Relaxed structures from a DFT study of the reaction Al(N(CH3)3)* → Al* + N(CH3)3* on Rh(111) precovered with 9.9 AlCl per nm²

They can include metastable forms and reference structures, such as a clean host or a free molecule. Learned potentials proposed many of the starting structures, and made any amorphous part.

A slab (Al10Cl10Rh64), relaxed in rev-vdW-DF2 with the first 32 atoms held:
84
Lattice="10.7803 0 0 -5.3901 9.336 0 0 0 27.5" pbc="T T F"
Rh 0 1.556 6
Rh 2.695 1.556 6
Rh 5.39 1.556 6
Rh 8.085 1.556 6
Rh -1.347 3.89 6
Rh 1.347 3.89 6
Rh 4.043 3.89 6
Rh 6.738 3.89 6
Rh -2.695 6.224 6
Rh 0 6.224 6
Rh 2.695 6.224 6
Rh 5.39 6.224 6
Rh -4.043 8.558 6
Rh -1.348 8.558 6
Rh 1.348 8.558 6
Rh 4.043 8.558 6
Rh 1.347 0.778 8.2
Rh 4.043 0.778 8.2
Rh 6.738 0.778 8.2
Rh 9.433 0.778 8.2
Rh 0 3.112 8.2
Rh 2.695 3.112 8.2
Rh 5.39 3.112 8.2
Rh 8.085 3.112 8.2
Rh -1.347 5.446 8.2
Rh 1.347 5.446 8.2
Rh 4.043 5.446 8.2
Rh 6.738 5.446 8.2
Rh -2.695 7.78 8.2
Rh 0 7.78 8.2
Rh 2.695 7.78 8.2
Rh 5.39 7.78 8.2
Rh 0.002 0 10.375
Rh 2.682 0.025 10.38
Rh 8.085 0 10.366
Rh -1.329 2.34 10.4
Rh 1.346 2.336 10.411
Rh 4.043 2.332 10.388
Rh 6.744 2.341 10.357
Rh -2.692 4.67 10.405
Rh -0.005 4.674 10.393
Rh 2.698 4.668 10.38
Rh 5.374 4.663 10.377
Rh -1.347 6.995 10.386
Rh 1.362 7.008 10.394
Rh 4.031 7.012 10.372
Rh 6.726 6.984 10.352
Rh -0.012 9.324 10.374
Rh 5.424 1.54 12.538
Rh 8.084 1.58 12.535
Rh -4.055 8.521 12.514
Rh 1.316 3.905 12.599
Rh 4.049 3.88 12.638
Rh 6.71 3.9 12.613
Rh 2.683 6.249 12.636
Rh 5.372 6.23 12.563
Rh -0.008 6.262 12.572
Rh -1.41 8.553 12.59
Rh 1.338 8.567 12.64
Rh 4.055 8.59 12.634
Rh 0.022 1.513 12.703
Rh 2.716 1.563 12.749
Rh -2.744 6.251 12.673
Rh -1.345 3.895 12.818
Al 8.081 0.144 14.501
Al 1.513 0.426 14.525
Al 7.864 2.995 14.522
Al 2.568 4.681 14.48
Al 4.099 7.102 14.531
Al 4.362 2.209 14.552
Al 0.142 3.027 14.561
Al 6.447 5.422 14.574
Al -1.334 5.666 14.557
Al -0.075 8.351 14.559
Cl 5.41 3.528 16.066
Cl 4.783 0.521 16.172
Cl -0.173 6.74 16.197
Cl 5.6 6.758 16.212
Cl 8.046 1.659 16.285
Cl -2.678 4.907 16.293
Cl 2.789 8.005 16.257
Cl 1.554 0.273 16.639
Cl 2.683 4.849 16.604
Cl 0.034 3.195 16.679
